Relaxed structures from a DFT study of the gas-phase ligand exchange AlH(CH3)2 + Al(C2H5)3 → AlH(C2H5)(CH3) + Al(C2H5)2(CH3)

They can include metastable forms and fragments. Learned potentials proposed many of the starting structures.

A free molecule (1 Al, 3 C and 9 H atoms, singlet), relaxed in ωB97X-D3(BJ):
13
pbc="F F F"
Al -1.174 -0.522 -0.306
C 0.254 0.389 -1.287
H -0.185 1.273 -1.789
H 0.571 -0.264 -2.123
C 1.469 0.802 -0.443
H 2.246 1.314 -1.036
H 1.182 1.485 0.374
H 1.947 -0.07 0.033
C -1.002 -0.813 1.617
H -0.9 0.151 2.148
H -1.853 -1.351 2.062
H -0.084 -1.382 1.846
H -2.469 -1.013 -1.096

A free molecule (1 Al, 5 C and 13 H atoms, singlet), relaxed in ωB97X-D3(BJ):
19
pbc="F F F"
Al -0.37 -0.389 0.097
C -0.637 0.165 1.958
H -1.712 0.387 2.101
H -0.456 -0.712 2.61
C 0.217 1.355 2.419
H 1.295 1.143 2.322
H 0.035 1.63 3.472
H 0.021 2.255 1.812
C 0.943 0.554 -1.013
H 1.931 0.483 -0.516
H 0.709 1.636 -0.986
C 1.045 0.067 -2.467
H 1.8 0.621 -3.052
H 0.084 0.172 -2.997
H 1.315 -1.001 -2.519
C -1.4 -1.863 -0.674
H -0.733 -2.654 -1.061
H -2.099 -2.333 0.036
H -1.99 -1.515 -1.541

The products' complex (2 Al, 8 C and 22 H atoms, singlet), relaxed in ωB97X-D3(BJ):
32
pbc="F F F"
Al 0.581 -0.756 0.997
C 2.427 -0.995 1.58
H 2.714 -2.06 1.596
H 2.576 -0.607 2.603
H 3.139 -0.471 0.922
C 0.253 1.344 0.893
H 1.232 1.844 0.894
H -0.497 2.094 0.577
H -0.038 1.19 1.95
H 0.478 -0.985 -0.715
Al -0.144 0.592 -1.065
C -0.984 -1.652 1.759
H -0.972 -1.544 2.86
H -1.902 -1.136 1.423
C -1.059 -3.142 1.385
H -1.935 -3.65 1.823
H -1.12 -3.279 0.292
H -0.166 -3.693 1.725
C 1.139 1.491 -2.237
H 0.96 1.149 -3.273
H 0.914 2.574 -2.253
C 2.612 1.267 -1.862
H 2.871 0.195 -1.865
H 2.838 1.642 -0.85
H 3.309 1.771 -2.553
C -2.077 0.43 -1.374
H -2.267 0.567 -2.454
H -2.389 -0.606 -1.152
C -2.949 1.409 -0.571
H -2.677 2.461 -0.767
H -4.023 1.31 -0.804
H -2.843 1.248 0.515

An intermediate (2 Al, 8 C and 22 H atoms, singlet), relaxed in ωB97X-D3(BJ):
32
pbc="F F F"
Al 1.229 -0.184 -1.742
C 3.003 0.614 -1.912
H 3.802 -0.147 -1.912
H 3.23 1.333 -1.108
H 3.083 1.157 -2.87
C -0.08 1.461 -1.454
H 0.491 2.28 -0.992
H 0.033 1.555 -2.55
H -1.152 1.699 -1.323
H 0.615 -1.11 -2.88
Al -0.571 0.026 0.036
C -2.123 -1.021 -0.541
H -1.923 -1.506 -1.513
H -2.273 -1.852 0.174
C -3.411 -0.185 -0.625
H -4.292 -0.781 -0.92
H -3.322 0.631 -1.363
H -3.652 0.288 0.343
C 1.143 -1.266 0.089
H 1.508 -2.081 -0.569
H 0.358 -1.832 0.635
C 2.249 -0.864 1.078
H 1.916 -0.064 1.754
H 2.566 -1.715 1.703
H 3.14 -0.492 0.553
C -0.616 1.019 1.723
H 0.307 1.6 1.89
H -1.421 1.773 1.637
C -0.901 0.105 2.926
H -0.997 0.66 3.875
H -1.839 -0.46 2.788
H -0.101 -0.64 3.072
